Relaxed structures from a DFT study of interstitial H in amorphous InGaZnO4 (cooled at 270 K/ps)

They can include metastable forms and reference structures, such as a clean host or a free molecule. Learned potentials proposed many of the starting structures, and made any amorphous part.

A periodic cell (Ga24HIn24O96Zn24, charge -1), relaxed in HSE06:
169
Lattice="12.8664 0 0 0 12.8664 0 0 0 12.8664" pbc="T T T"
O 0.664 6.452 0.038
Zn 2.411 5.636 0.066
O 3.901 6.902 0.091
O 0.761 11.427 0.067
O 6.684 6.838 0.416
Zn 9.549 10.721 0.583
O 9.733 6.737 0.668
O 11.679 4.478 0.936
Ga 3.346 8.784 0.877
Zn 10.633 0.601 1.044
Zn 8.941 3.127 1.069
Zn 8.095 8.065 1.134
O 3.953 10.669 1.054
O 8.059 11.873 1.064
O 5.026 1.236 1.295
O 5.163 4.068 1.328
Zn 5.187 12.205 1.277
O 12.32 1.547 1.435
In 3.487 2.649 1.407
Ga 0.193 3.31 1.386
O 1.955 4.195 1.385
O 2.036 1.203 1.532
In 0.167 10.048 1.523
O 7.813 1.698 1.65
Ga 10.602 5.661 1.882
Zn 5.175 6.343 1.883
O 1.756 8.718 1.916
O 10.945 9.953 2.054
Zn 6.157 2.418 2.278
O 4.441 8.278 2.284
O 9.211 4.517 2.403
Zn 8.055 12.82 2.746
O 10.15 0.199 2.901
O 8.254 8.52 3.005
O 0.378 11.64 2.981
In 0.755 0.93 3.142
In 4.812 10.168 3.139
Ga 2.134 4.627 3.242
O 3.695 5.809 3.169
O 11.149 6.794 3.214
Zn 11.309 11.577 3.266
O 5.918 11.898 3.253
O 0.504 3.361 3.402
O 6.606 6.275 3.358
Ga 7.815 4.88 3.533
O 1.196 6.166 3.625
O 3.403 3.224 3.679
In 2.681 7.718 3.662
In 10.215 8.704 3.652
O 6.579 3.485 3.765
Zn 4.902 4.611 4.126
Ga 6.993 7.913 4.243
O 3.132 10.059 4.338
Ga 12.521 6.653 4.478
Zn 1.649 11.187 4.46
O 8.025 0.694 4.556
O 2.143 0.455 4.7
O 5.664 9.058 4.653
O 10.721 10.526 4.724
In 10.099 1.213 4.794
O 12.249 1.181 4.758
O 0.076 8.367 5.033
Zn 3.512 1.817 5.076
Ga 12.448 3.266 5.1
O 10.562 3.193 5.176
Zn 7.086 2.348 5.268
O 8.304 4.964 5.255
In 6.373 12.301 5.437
O 5.389 1.3 5.563
O 12.354 5.179 5.63
O 3.004 7.647 5.689
O 10.405 8.119 5.68
O 7.568 7.49 5.929
O 7.656 10.764 5.919
O 5.484 4.881 5.974
O 0.492 11.206 5.991
Zn 9.429 11.302 5.996
Ga 11.755 9.589 6.096
In 4.135 9.332 6.187
In 0.765 0.499 6.318
O 0.761 2.65 6.486
Ga 9.444 4.111 6.467
Ga 7.036 5.822 6.537
Zn 1.399 8.146 6.632
O 9.902 0.334 6.745
O 8.24 2.735 6.81
O 3.542 2.585 6.948
O 5.039 11.25 6.875
Ga 9.278 7.5 6.98
Ga 4.458 4.253 7.337
O 10.551 10.503 7.334
O 7.066 0.322 7.531
Ga 12.238 5.471 7.458
O 8.677 5.74 7.517
O 12.839 9.312 7.626
In 5.344 1.483 7.736
O 5.476 8.708 7.682
O 2.593 9.686 7.716
In 7.053 9.983 7.704
Ga 8.611 1.224 7.842
O 10.759 4.175 7.813
O 0.706 6.742 7.84
Ga 1.842 3.211 7.909
Ga 1.063 10.923 7.853
O 2.405 12.405 7.937
O 2.874 4.789 8.001
O 10.919 6.801 8.045
Zn 11.095 12.255 8.02
O 0.022 12.706 8.119
O 6.015 6.004 8.268
O 8.622 8.642 8.287
Ga 4.008 11.674 8.386
O 5.544 3.381 8.589
O 0.298 4.288 8.699
H 11.902 1.659 8.915
Ga 5.282 7.536 9.001
Ga 11.69 3.155 9.081
In 12.22 8.02 9.13
Zn 9.745 10.07 9.102
O 4.768 0.302 9.278
In 2.002 6.079 9.33
O 9.242 1.531 9.545
O 1.973 2.223 9.511
Ga 6.502 4.686 9.459
In 9.796 5.645 9.484
Zn 1.383 0.237 9.649
O 3.589 7.375 9.595
O 8.202 4.328 9.777
In 2.649 9.271 9.85
O 7.473 10.436 9.752
O 1.041 10.746 9.846
O 10.561 11.726 9.812
O 4.223 10.614 9.903
O 1.084 7.839 10.291
O 11.039 9.242 10.326
O 10.905 3.87 10.616
Zn 7.878 8.681 10.627
O 11.526 6.497 10.749
O 5.989 8.068 10.654
Zn 5.935 10.999 10.682
O 8.822 6.97 10.848
In 10.562 0.571 10.888
Zn 8.898 2.978 10.924
O 12.648 0.354 10.989
O 5.601 5.208 11.03
Ga 2.117 3.124 11.098
O 1.891 4.949 11.068
In 12.232 10.959 11.182
In 4.537 0.882 11.257
O 6.448 1.894 11.441
O 2.614 0.083 11.525
In 12.437 4.926 11.776
Ga 5.423 6.866 11.899
In 10.515 7.965 11.947
O 3.709 2.751 11.996
Ga 0.909 8.048 12.116
O 2.475 9.175 12.12
O 5.775 12.218 12.151
O 0.629 2.938 12.265
In 5.888 3.639 12.347
O 9.499 1.581 12.427
Zn 8.264 5.891 12.369
Zn 2.663 11.225 12.444
O 8.012 4.027 12.517
O 8.812 9.167 12.536
O 12.323 9.067 12.589
O 10.798 11.972 12.615
In 7.498 0.592 12.715
In 0.837 0.695 12.742

A periodic cell (Ga24HIn24O96Zn24, charge +1), relaxed in r2SCAN:
169
Lattice="12.8664 0 0 0 12.8664 0 0 0 12.8664" pbc="T T T"
O 0.591 6.354 0.016
Zn 2.388 5.644 0.101
O 3.904 6.906 0.128
O 0.844 11.382 0.09
O 6.69 6.833 0.446
O 9.714 6.712 0.645
Zn 9.581 10.705 0.591
O 11.657 4.364 0.871
Ga 3.373 8.753 0.881
Zn 10.712 0.607 1.016
Zn 9.019 3.093 0.961
O 4.023 10.635 1.022
Zn 8.097 8.068 1.139
O 8.024 11.781 1.109
O 5.15 1.203 1.152
Zn 5.339 12.143 1.208
O 5.195 4.068 1.342
In 3.556 2.603 1.441
Ga 0.244 3.308 1.4
O 2.018 4.184 1.397
O 12.401 1.523 1.458
O 2.157 1.111 1.647
O 7.889 1.674 1.611
In 0.196 10.045 1.563
Ga 10.619 5.607 1.808
Zn 5.188 6.325 1.902
O 1.779 8.694 1.928
O 10.962 9.967 2.069
Zn 6.247 2.418 2.204
O 9.211 4.488 2.332
O 4.428 8.284 2.358
Zn 8.169 12.843 2.695
O 10.207 0.22 2.878
O 8.231 8.555 3.011
O 11.129 6.768 3.143
O 0.388 11.62 3.095
In 0.788 0.928 3.209
O 3.716 5.803 3.199
In 4.706 10.208 3.173
O 5.861 11.906 3.226
Ga 2.168 4.609 3.254
Zn 11.309 11.578 3.283
O 0.528 3.383 3.374
O 6.61 6.314 3.388
Ga 7.853 4.916 3.483
O 1.201 6.142 3.642
In 10.218 8.697 3.603
O 3.446 3.208 3.676
O 6.617 3.513 3.708
In 2.673 7.687 3.659
Zn 4.945 4.59 4.101
Ga 6.962 7.968 4.247
Ga 12.482 6.654 4.404
O 8.04 0.731 4.486
O 3.086 10.182 4.496
O 5.64 9.131 4.726
O 10.683 10.534 4.75
Zn 1.589 11.309 4.66
O 2.119 0.464 4.847
In 10.121 1.25 4.76
O 12.263 1.262 4.797
O 0.063 8.401 4.907
Ga 12.454 3.333 5.044
Zn 3.514 1.821 5.062
O 10.558 3.247 5.118
Zn 7.079 2.396 5.209
O 8.362 5.082 5.207
In 6.425 12.372 5.261
O 5.403 1.341 5.497
O 12.299 5.224 5.606
O 10.457 8.099 5.639
O 2.985 7.663 5.724
O 5.54 4.94 5.947
O 7.639 10.821 5.932
O 7.56 7.629 6.004
Ga 11.692 9.593 6.083
Zn 9.439 11.35 6.056
In 4.086 9.357 6.226
O 0.34 11.473 6.241
O 0.913 2.845 6.344
Ga 9.457 4.107 6.421
In 0.709 0.724 6.478
Ga 7.076 5.874 6.497
Zn 1.276 7.924 6.463
O 9.862 0.341 6.692
O 8.218 2.75 6.74
O 3.588 2.641 6.921
Ga 9.443 7.391 6.96
O 4.896 11.595 6.987
Ga 4.516 4.314 7.308
O 10.66 10.62 7.411
O 7 0.313 7.512
Ga 12.26 5.404 7.453
O 8.709 5.706 7.487
O 0.069 9.203 7.468
In 7.309 9.548 7.491
H 5.732 11.786 7.469
In 5.31 1.523 7.7
Ga 8.561 1.222 7.768
O 10.768 4.083 7.826
O 0.711 6.695 7.845
O 5.409 8.926 7.793
O 2.763 10.053 7.822
Ga 1.94 3.301 7.859
Ga 1.022 10.814 7.882
O 2.946 4.888 7.964
O 10.979 6.74 8.027
Zn 11.14 12.454 8.053
O 1.975 12.565 8.122
O 12.297 1.185 8.203
O 6.092 6.147 8.268
O 8.903 8.549 8.282
Ga 3.674 11.737 8.524
O 5.596 3.449 8.563
O 0.35 4.21 8.62
Ga 11.864 2.894 8.804
Ga 5.279 7.622 9.034
In 12.226 8.053 9.085
O 4.558 0.386 9.221
Zn 9.738 10.223 9.18
O 9.229 1.506 9.444
Ga 6.52 4.78 9.441
In 9.747 5.623 9.445
In 2.019 6.081 9.351
O 2.093 2.33 9.494
O 3.556 7.459 9.523
O 7.55 10.32 9.625
O 8.211 4.282 9.739
Zn 1.422 0.485 9.82
O 0.864 10.587 9.77
O 10.682 11.872 9.853
In 2.609 9.277 9.962
O 4.084 10.762 10.11
O 1.022 7.776 10.319
O 11.011 9.201 10.313
Zn 5.972 10.869 10.543
O 11.358 3.081 10.56
O 11.397 6.181 10.734
O 5.946 8.169 10.707
Zn 7.901 8.701 10.72
In 10.769 0.893 10.825
Zn 8.424 2.71 10.792
O 8.763 6.951 10.831
O 12.784 0.32 11.029
O 5.609 5.262 11.014
Ga 2.26 3.14 11.122
O 1.952 4.946 11.08
In 4.635 0.829 11.261
In 12.192 10.981 11.25
O 6.58 1.895 11.355
O 2.672 0.111 11.563
In 12.472 4.665 11.678
Ga 5.438 6.895 11.931
In 10.526 7.877 11.921
O 3.844 2.734 11.992
O 5.903 12.147 12.031
O 2.436 9.126 12.145
Ga 0.87 7.982 12.167
O 0.814 2.867 12.326
In 5.873 3.638 12.323
O 9.52 1.547 12.409
Zn 8.253 5.852 12.366
Zn 2.755 11.217 12.437
O 7.991 3.993 12.463
O 8.834 9.152 12.534
O 12.295 9.03 12.611
In 7.585 0.508 12.689
O 10.857 11.945 12.682
In 0.941 0.658 12.838

A periodic cell (Ga24HIn24O96Zn24, charge +1), relaxed in HSE06:
169
Lattice="12.8664 0 0 0 12.8664 0 0 0 12.8664" pbc="T T T"
Zn 2.386 5.641 0.085
O 3.906 6.911 0.123
O 0.852 11.381 0.087
O 6.692 6.837 0.437
O 9.724 6.701 0.632
Zn 9.601 10.691 0.583
O 11.672 4.367 0.876
Ga 3.356 8.754 0.877
Zn 10.719 0.581 1.014
Zn 9.001 3.093 0.958
O 4.016 10.622 1.024
Zn 8.116 8.053 1.143
O 8.069 11.795 1.095
O 5.12 1.206 1.183
Zn 5.304 12.155 1.231
O 5.199 4.048 1.333
O 12.402 1.519 1.444
In 3.551 2.606 1.432
Ga 0.25 3.298 1.395
O 2.02 4.179 1.392
O 2.131 1.145 1.642
O 7.879 1.671 1.602
In 0.2 10.05 1.55
Ga 10.615 5.598 1.801
Zn 5.201 6.336 1.903
O 1.775 8.706 1.943
O 10.992 9.946 2.089
Zn 6.243 2.421 2.206
O 9.207 4.488 2.334
O 4.403 8.281 2.357
Zn 8.2 12.851 2.688
O 10.229 0.217 2.897
O 8.257 8.533 3.02
O 11.126 6.75 3.14
O 0.401 11.629 3.087
In 0.778 0.933 3.204
Ga 2.172 4.588 3.244
O 3.72 5.786 3.183
In 4.699 10.192 3.177
O 5.86 11.877 3.224
Zn 11.326 11.561 3.298
O 0.526 3.377 3.37
O 6.624 6.309 3.386
Ga 7.857 4.907 3.497
O 1.209 6.119 3.643
In 2.681 7.642 3.625
In 10.237 8.681 3.607
O 3.45 3.206 3.672
O 6.624 3.506 3.718
Zn 4.95 4.583 4.104
Ga 6.978 7.96 4.254
Ga 12.483 6.623 4.387
O 8.044 0.713 4.49
O 3.144 10.279 4.542
O 5.644 9.114 4.707
Zn 1.607 11.349 4.661
O 2.106 0.499 4.838
In 10.126 1.245 4.772
O 12.263 1.268 4.795
O 10.681 10.518 4.755
O 0.014 8.365 4.911
Ga 12.456 3.323 5.044
Zn 3.52 1.825 5.067
O 10.56 3.232 5.132
Zn 7.08 2.374 5.215
O 8.361 5.066 5.221
In 6.415 12.362 5.241
O 5.405 1.318 5.516
O 12.297 5.214 5.604
O 2.965 7.707 5.671
O 10.414 8.105 5.65
O 5.532 4.945 5.952
O 7.554 7.608 6.002
O 7.616 10.844 5.973
Ga 11.656 9.558 6.091
Zn 9.432 11.335 6.052
In 4.094 9.357 6.213
O 0.918 2.842 6.345
O 0.364 11.512 6.256
Ga 9.457 4.1 6.428
Zn 1.262 7.925 6.435
In 0.711 0.736 6.476
Ga 7.071 5.867 6.497
O 9.847 0.332 6.688
O 8.226 2.742 6.742
O 3.599 2.649 6.928
Ga 9.395 7.411 6.971
O 4.933 11.609 7.039
Ga 4.522 4.318 7.319
Ga 12.245 5.42 7.448
O 0.071 9.221 7.445
O 10.657 10.618 7.409
O 6.987 0.333 7.548
O 8.7 5.714 7.495
H 5.764 11.894 7.483
In 7.274 9.62 7.555
In 5.3 1.526 7.717
Ga 8.558 1.22 7.773
O 10.765 4.099 7.829
O 0.704 6.705 7.832
O 5.408 8.895 7.766
O 2.778 10.055 7.818
Ga 1.94 3.311 7.854
Ga 1.044 10.823 7.872
O 2.949 4.892 7.965
O 10.968 6.762 8.036
Zn 11.135 12.462 8.047
O 1.992 12.562 8.141
O 12.29 1.199 8.184
O 6.072 6.127 8.271
O 8.866 8.585 8.278
Ga 3.687 11.737 8.533
O 5.605 3.447 8.561
O 0.346 4.222 8.597
Ga 11.872 2.906 8.793
Ga 5.262 7.609 9.022
In 12.236 8.077 9.056
O 4.558 0.396 9.243
Zn 9.764 10.22 9.179
In 2.007 6.085 9.336
O 9.233 1.499 9.444
Ga 6.524 4.776 9.445
In 9.743 5.636 9.44
O 2.08 2.347 9.49
O 3.535 7.467 9.498
O 7.52 10.332 9.656
Zn 1.438 0.496 9.827
O 8.214 4.296 9.754
O 0.857 10.569 9.757
O 10.699 11.878 9.855
In 2.601 9.277 9.952
O 4.067 10.759 10.121
O 1.009 7.775 10.297
O 11.023 9.187 10.305
O 11.383 3.062 10.551
Zn 5.95 10.891 10.578
O 5.935 8.14 10.692
Zn 7.885 8.696 10.729
In 10.781 0.901 10.816
Zn 8.419 2.703 10.783
O 11.373 6.148 10.753
O 8.768 6.956 10.822
O 12.79 0.322 11.034
O 5.62 5.25 11.023
Ga 2.26 3.149 11.117
O 1.957 4.95 11.058
In 12.203 10.988 11.243
In 4.633 0.841 11.272
O 6.58 1.891 11.38
O 2.677 0.122 11.578
In 12.463 4.657 11.686
Ga 5.437 6.886 11.931
In 10.527 7.866 11.905
O 3.845 2.738 11.983
Ga 0.855 7.981 12.141
O 2.425 9.111 12.136
O 5.892 12.17 12.059
O 0.817 2.88 12.321
In 5.878 3.634 12.324
O 9.524 1.519 12.402
Zn 8.256 5.851 12.355
Zn 2.756 11.213 12.428
O 7.987 3.992 12.46
O 8.849 9.136 12.534
O 12.292 9.028 12.601
In 7.591 0.504 12.694
O 10.891 11.918 12.688
In 0.942 0.656 12.836
O 0.597 6.354 12.856

A periodic cell (Ga24HIn24O96Zn24, charge +1), relaxed in r2SCAN:
169
Lattice="12.8664 0 0 0 12.8664 0 0 0 12.8664" pbc="T T T"
Zn 2.368 5.619 0.071
O 3.859 6.867 0.069
O 0.834 11.383 0.118
O 6.667 6.78 0.41
Zn 9.579 10.666 0.636
O 9.705 6.658 0.677
Ga 3.362 8.714 0.809
O 11.688 4.341 0.864
Zn 10.743 0.53 1.046
Zn 9.036 3.038 0.953
O 3.983 10.621 0.979
O 5.183 1.233 1.095
O 8.029 11.74 1.133
Zn 8.041 7.997 1.154
Zn 5.197 12.183 1.203
O 5.23 4.046 1.302
In 3.579 2.612 1.436
Ga 0.27 3.29 1.398
O 2.042 4.177 1.383
O 12.428 1.497 1.46
O 2.21 1.083 1.645
O 7.922 1.615 1.638
In 0.207 10.028 1.59
Ga 10.655 5.568 1.821
Zn 5.214 6.294 1.867
O 1.777 8.637 1.854
Zn 6.289 2.434 2.168
O 4.473 8.254 2.236
O 10.978 9.942 2.188
O 9.25 4.434 2.33
Zn 8.109 12.758 2.75
O 10.217 0.136 2.889
O 8.199 8.538 2.994
O 11.217 6.761 3.121
In 4.718 10.167 3.089
O 0.381 11.584 3.123
In 0.821 0.88 3.194
Ga 2.204 4.626 3.238
O 3.762 5.784 3.155
O 5.756 11.936 3.199
O 0.566 3.413 3.36
O 6.636 6.282 3.354
Zn 11.319 11.521 3.432
Ga 7.887 4.896 3.472
O 1.269 6.179 3.647
In 2.774 7.707 3.637
In 10.156 8.616 3.58
O 3.477 3.204 3.666
O 6.659 3.487 3.706
Zn 4.984 4.592 4.097
Ga 6.947 7.941 4.244
O 3.019 10.008 4.326
Ga 12.553 6.657 4.418
O 8.07 0.593 4.552
In 10.151 1.313 4.649
O 5.587 9.057 4.625
Zn 1.672 11.277 4.658
O 2.146 0.446 4.838
O 12.296 1.28 4.753
Ga 12.506 3.335 5.028
O 10.62 10.542 4.962
Zn 3.518 1.831 5.073
Zn 7.115 2.269 5.132
O 10.604 3.292 5.052
O 0.216 8.37 5.063
O 8.435 5.168 5.166
In 6.177 12.242 5.341
O 5.414 1.323 5.515
O 12.365 5.23 5.603
O 10.53 7.968 5.556
O 3.213 7.569 5.671
O 7.513 10.733 5.708
O 5.577 4.951 5.933
Ga 11.78 9.432 5.921
Zn 9.224 11.559 5.926
O 7.591 7.636 5.977
In 4.119 9.399 6.184
O 0.37 11.443 6.162
O 0.932 2.814 6.34
Ga 9.506 4.168 6.354
In 0.694 0.683 6.454
Ga 7.093 5.895 6.483
Zn 1.587 7.931 6.54
O 9.98 0.462 6.603
O 8.234 2.834 6.638
O 4.584 11.464 6.686
O 3.625 2.685 6.906
Ga 9.428 7.419 6.929
Ga 4.525 4.378 7.3
Ga 12.265 5.492 7.429
O 8.71 5.718 7.481
In 7.372 9.697 7.521
O 7.107 0.402 7.579
O 2.298 9.544 7.614
Ga 8.64 1.381 7.683
In 5.403 1.59 7.684
O 12.131 9.681 7.684
Ga 1.971 3.31 7.822
O 10.797 4.103 7.78
O 0.651 6.887 7.818
O 5.472 8.965 7.769
O 2.927 4.933 7.921
Ga 0.884 10.77 7.865
O 8.931 11.339 7.918
O 10.958 6.75 8.035
H 8.222 11.99 8.123
O 1.988 12.426 8.095
O 12.352 1.232 8.208
O 9.009 8.654 8.189
Zn 10.917 12.73 8.191
O 6.098 6.168 8.262
Ga 3.802 11.84 8.325
O 5.601 3.495 8.554
O 0.384 4.315 8.573
Ga 11.922 2.956 8.769
Ga 5.261 7.661 8.994
O 4.557 0.456 9.147
In 12.116 8.142 9.098
In 1.947 6.099 9.314
O 9.397 1.534 9.351
Ga 6.555 4.804 9.425
In 9.736 5.622 9.438
O 2.048 2.319 9.452
O 3.533 7.435 9.477
Zn 9.564 10.3 9.476
O 8.23 4.231 9.714
Zn 1.471 0.418 9.783
In 2.553 9.257 9.84
O 7.492 10.213 9.834
O 0.836 10.561 9.777
O 4.064 10.71 9.798
O 10.793 11.897 9.87
O 0.939 7.773 10.3
O 10.917 9.239 10.417
O 11.437 3.112 10.539
Zn 5.844 10.767 10.577
O 5.858 8.149 10.722
Zn 8.451 2.649 10.764
O 11.352 6.18 10.754
O 8.722 6.908 10.85
In 10.873 0.957 10.87
Zn 7.816 8.617 10.864
O 12.846 0.319 11.042
O 1.92 4.93 11.04
O 5.628 5.214 11
Ga 2.256 3.126 11.082
In 4.645 0.803 11.206
O 6.625 1.826 11.323
In 12.215 10.971 11.285
O 2.699 0.047 11.52
In 12.49 4.689 11.679
O 3.852 2.703 11.934
Ga 5.392 6.835 11.902
In 10.512 7.846 11.97
O 5.838 12.105 12.023
O 2.446 9.126 12.061
Ga 0.867 7.989 12.153
O 0.848 2.845 12.331
In 5.888 3.575 12.28
O 9.524 1.506 12.387
Zn 8.253 5.79 12.381
Zn 2.708 11.172 12.416
O 8.003 3.931 12.454
O 8.828 9.101 12.616
In 7.56 0.446 12.717
O 12.293 9.019 12.652
O 10.864 11.883 12.716
In 1 0.658 12.834
O 0.582 6.35 12.857

A periodic cell (Ga24HIn24O96Zn24, charge +1), relaxed in HSE06:
169
Lattice="12.8664 0 0 0 12.8664 0 0 0 12.8664" pbc="T T T"
Zn 2.363 5.616 0.057
O 3.857 6.87 0.061
O 0.83 11.386 0.118
O 6.665 6.779 0.403
Zn 9.568 10.664 0.622
O 9.716 6.656 0.662
Ga 3.336 8.704 0.805
Zn 9.032 3.047 0.945
O 11.707 4.348 0.866
Zn 10.77 0.511 1.046
O 3.982 10.601 0.972
O 5.169 1.231 1.114
O 8.04 11.765 1.128
Zn 8.051 7.981 1.153
Zn 5.187 12.181 1.216
O 5.231 4.026 1.294
In 3.581 2.608 1.435
Ga 0.284 3.286 1.395
O 2.055 4.172 1.379
O 12.443 1.497 1.454
O 2.199 1.101 1.643
O 7.92 1.626 1.627
In 0.202 10.031 1.578
Ga 10.657 5.565 1.81
Zn 5.215 6.3 1.873
O 1.765 8.652 1.865
Zn 6.287 2.438 2.17
O 4.438 8.242 2.236
O 10.999 9.92 2.214
O 9.249 4.443 2.326
Zn 8.18 12.792 2.737
O 10.255 0.144 2.906
O 8.211 8.516 2.998
O 11.221 6.747 3.117
In 4.673 10.145 3.084
O 0.385 11.588 3.116
In 0.823 0.871 3.188
Ga 2.216 4.617 3.229
O 3.768 5.775 3.161
O 5.69 11.908 3.207
O 0.575 3.42 3.354
O 6.644 6.271 3.353
Ga 7.892 4.885 3.483
Zn 11.329 11.497 3.456
O 1.281 6.172 3.642
In 2.774 7.69 3.634
In 10.162 8.589 3.567
O 3.486 3.198 3.661
O 6.673 3.474 3.719
Zn 4.992 4.583 4.103
Ga 6.946 7.932 4.242
O 3.012 10.009 4.341
Ga 12.563 6.638 4.402
O 8.096 0.577 4.553
O 5.584 9.053 4.603
In 10.176 1.305 4.671
O 12.314 1.289 4.748
Zn 1.67 11.291 4.663
O 2.148 0.459 4.827
Ga 12.521 3.334 5.023
O 10.609 10.543 4.986
Zn 3.529 1.834 5.081
Zn 7.128 2.237 5.14
O 10.62 3.28 5.06
O 0.177 8.347 5.071
O 8.444 5.158 5.172
In 6.129 12.211 5.302
O 5.429 1.292 5.543
O 10.482 7.965 5.545
O 12.369 5.227 5.598
O 3.196 7.583 5.66
O 7.474 10.757 5.754
O 5.574 4.943 5.942
Ga 11.729 9.388 5.927
Zn 9.198 11.567 5.939
O 7.574 7.61 5.966
In 4.129 9.385 6.177
O 0.385 11.488 6.182
O 0.953 2.814 6.333
In 0.706 0.699 6.448
Ga 9.517 4.164 6.351
Ga 7.09 5.881 6.482
Zn 1.57 7.955 6.534
O 9.981 0.468 6.614
O 8.253 2.832 6.635
O 4.58 11.445 6.693
O 3.643 2.679 6.917
Ga 9.387 7.427 6.924
Ga 4.536 4.367 7.314
Ga 12.26 5.503 7.422
O 8.702 5.726 7.484
O 2.296 9.551 7.612
In 7.351 9.741 7.567
O 7.127 0.437 7.663
Ga 8.656 1.4 7.698
In 5.412 1.579 7.704
O 12.148 9.674 7.662
Ga 1.978 3.312 7.822
O 10.799 4.12 7.779
O 0.65 6.885 7.813
O 5.477 8.947 7.758
O 2.943 4.92 7.941
Ga 0.89 10.779 7.858
O 8.905 11.372 7.935
O 10.951 6.766 8.032
H 8.202 12.033 8.124
O 1.996 12.425 8.112
O 12.36 1.253 8.194
O 8.996 8.686 8.16
Zn 10.931 12.755 8.198
O 6.08 6.153 8.265
Ga 3.797 11.831 8.328
O 0.387 4.319 8.548
O 5.621 3.485 8.552
Ga 11.928 2.971 8.764
Ga 5.246 7.651 8.985
In 12.112 8.156 9.082
O 4.562 0.441 9.157
In 1.942 6.101 9.3
O 9.435 1.57 9.354
Ga 6.556 4.803 9.429
In 9.734 5.643 9.428
O 2.049 2.328 9.453
O 3.514 7.444 9.46
Zn 9.562 10.325 9.475
O 8.235 4.257 9.729
Zn 1.478 0.429 9.79
In 2.538 9.257 9.829
O 7.477 10.212 9.844
O 0.821 10.555 9.77
O 4.057 10.694 9.793
O 10.795 11.92 9.88
O 0.923 7.774 10.279
O 10.912 9.238 10.402
O 11.475 3.113 10.539
Zn 5.834 10.792 10.584
O 5.853 8.118 10.71
Zn 8.45 2.657 10.76
O 11.334 6.165 10.764
O 8.729 6.917 10.841
In 10.889 0.982 10.868
Zn 7.797 8.612 10.873
O 1.91 4.931 11.021
O 5.635 5.201 11.007
O 12.846 0.325 11.053
Ga 2.257 3.133 11.08
In 4.642 0.808 11.207
O 6.627 1.827 11.338
In 12.212 10.981 11.28
O 2.705 0.049 11.531
In 12.489 4.694 11.682
O 3.857 2.701 11.921
Ga 5.389 6.822 11.902
In 10.505 7.847 11.95
O 5.837 12.127 12.029
Ga 0.847 7.993 12.126
O 2.428 9.115 12.053
O 0.861 2.849 12.334
In 5.889 3.57 12.28
O 9.537 1.49 12.386
O 7.997 3.931 12.45
Zn 8.255 5.792 12.369
Zn 2.699 11.164 12.42
O 12.283 9.019 12.639
O 8.829 9.092 12.615
In 7.56 0.46 12.721
O 10.882 11.855 12.732
In 1.009 0.66 12.833
O 0.587 6.356 12.832
